Relaxed crystal structures

CdSnSb2 (I-42d), relaxed in HSE06+D3:
{"group": "I-42d", "cell": {"a": 6.45, "c": 12.731}, "sites": [["Cd", "4a", 0, 0, 0], ["Sn", "4b", 0, 0, 0.5], ["Sb", "8d", 0.249, 0.25, 0.125]]}
